Relaxed crystal structures

H14SiC4N2F6 (P-1), relaxed in r2SCAN+rVV10:
{"group": "P-1", "cell": {"a": 5.572, "b": 5.676, "c": 7.647, "alpha": 86.73, "beta": 82.76, "gamma": 62.21}, "sites": [["N", "2i", 0.2962, 0.3502, 0.1802], ["H", "2i", 0.1098, 0.3731, 0.1541], ["H", "2i", 0.1518, 0.667, 0.4631], ["H", "2i", 0.2207, 0.4173, 0.6254], ["H", "2i", 0.3033, 0.5271, 0.1546], ["H", "2i", 0.3295, 0.0813, 0.3835], ["H", "2i", 0.4425, 0.2089, 0.0951], ["H", "2i", 0.4442, 0.7785, 0.6246], ["Si", "1a", 0, 0, 0], ["C", "2i", 0.1465, 0.4784, 0.4962], ["C", "2i", 0.3456, 0.2657, 0.3654], ["F", "2i", 0.1519, 0.7178, 0.8752], ["F", "2i", 0.1791, 0.1285, 0.8716], ["F", "2i", 0.2589, 0.8599, 0.1307]]}

(NH4)2NaGaF6 (Fm-3m), relaxed in r2SCAN+rVV10:
{"group": "Fm-3m", "cell": {"a": 8.408}, "sites": [["Na", "4a", 0, 0, 0], ["Ga", "4b", 0.5, 0.5, 0.5], ["N", "8c", 0.25, 0.25, 0.25], ["H", "32f", 0.3201, 0.3201, 0.3201], ["F", "24e", 0.2744, 0, 0]]}

K3Si(NO3)F6 (P63/mmc), relaxed in r2SCAN+rVV10:
{"group": "P6_3/mmc", "cell": {"a": 5.518, "c": 14.031}, "sites": [["K", "2b", 0, 0, 0.25], ["K", "4f", "1/3", "2/3", 0.5918], ["Si", "2a", 0, 0, 0], ["N", "2c", "1/3", "2/3", 0.25], ["O", "6h", 0.4645, 0.929, 0.25], ["F", "12k", 0.1449, 0.2898, 0.0696]]}

XeNO3F (P21/c), relaxed in r2SCAN+rVV10:
{"group": "P2_1/c", "cell": {"a": 4.679, "b": 8.685, "c": 9.321, "beta": 91.03}, "sites": [["Xe", "4e", 0.1588, 0.0419, 0.2773], ["N", "4e", 0.4876, 0.1838, 0.0388], ["O", "4e", 0.29, 0.1248, 0.973], ["O", "4e", 0.3215, 0.7382, 0.0085], ["O", "4e", 0.4895, 0.6627, 0.3163], ["F", "4e", 0.1682, 0.0679, 0.6276]]}

NOClF4 (I4cm), relaxed in r2SCAN+rVV10:
{"group": "I4cm", "cell": {"a": 6.014, "c": 10.587}, "sites": [["N", "4a", 0, 0, 0], ["Cl", "4b", 0.5, 0, 0.1703], ["O", "4a", 0, 0, 0.3979], ["F", "8c", 0.1445, 0.6445, 0.2863], ["F", "8c", 0.1595, 0.6595, 0.0448]]}

NH4GaF4 (I4/mcm), relaxed in r2SCAN+rVV10:
{"group": "I4/mcm", "cell": {"a": 5.229, "c": 12.642}, "sites": [["N", "4b", 0, 0.5, 0.25], ["H", "16l", 0.1122, 0.6122, 0.2026], ["Ga", "4c", 0, 0, 0], ["F", "8f", 0, 0, 0.1455], ["F", "8h", 0.1818, 0.6818, 0]]}

In2(N2H6)F8·2H2O (P-1), relaxed in r2SCAN+rVV10:
{"group": "P-1", "cell": {"a": 5.726, "b": 6.156, "c": 6.748, "alpha": 70.12, "beta": 89.74, "gamma": 81.05}, "sites": [["N", "2i", 0.0633, 0.0346, 0.0729], ["H", "2i", 0.0514, 0.9423, 0.8099], ["H", "2i", 0.0988, 0.3857, 0.2897], ["H", "2i", 0.1191, 0.1917, 0.9868], ["H", "2i", 0.2058, 0.9043, 0.1427], ["H", "2i", 0.2301, 0.1324, 0.4438], ["In", "2i", 0.438, 0.5862, 0.7225], ["O", "2i", 0.2433, 0.2666, 0.3114], ["F", "2i", 0.1393, 0.4266, 0.7786], ["F", "2i", 0.2163, 0.9172, 0.6333], ["F", "2i", 0.3739, 0.6792, 0.0073], ["F", "2i", 0.3867, 0.6918, 0.3828]]}

(NH4)2NaInF6 (Fm-3m), relaxed in r2SCAN+rVV10:
{"group": "Fm-3m", "cell": {"a": 8.509}, "sites": [["Na", "4a", 0, 0, 0], ["In", "4b", 0.5, 0.5, 0.5], ["N", "8c", 0.25, 0.25, 0.25], ["H", "32f", 0.1806, 0.1806, 0.1806], ["F", "24e", 0.2557, 0, 0]]}

NH4(HF)3F (R3c), relaxed in r2SCAN+rVV10:
{"group": "R3c", "cell": {"a": 7.612, "c": 11.578}, "sites": [["N", "6a", 0, 0, 0], ["H", "6a", 0, 0, 0.0885], ["H", "18b", 0.0076, 0.1903, 0.2575], ["H", "18b", 0.0116, 0.1333, 0.9718], ["F", "6a", 0, 0, 0.2469], ["F", "18b", 0.0151, 0.3217, 0.2664]]}
